Relaxed crystal structures

MnCuSb6Te2 (P-3m1), relaxed in PBE:
{"group": "P-3m1", "cell": {"a": 4.24, "c": 40.041}, "sites": [["Mn", "2d", "1/3", "2/3", 0.9816], ["Te", "2d", "1/3", "2/3", 0.0473], ["Sb", "2d", "1/3", "2/3", 0.8581], ["Sb", "2c", 0, 0, 0.1814], ["Sb", "2d", "1/3", "2/3", 0.2439], ["Sb", "2d", "1/3", "2/3", 0.7166], ["Sb", "2c", 0, 0, 0.3453], ["Sb", "2d", "1/3", "2/3", 0.3854], ["Te", "2d", "1/3", "2/3", 0.5451], ["Cu", "2d", "1/3", "2/3", 0.4804]]}
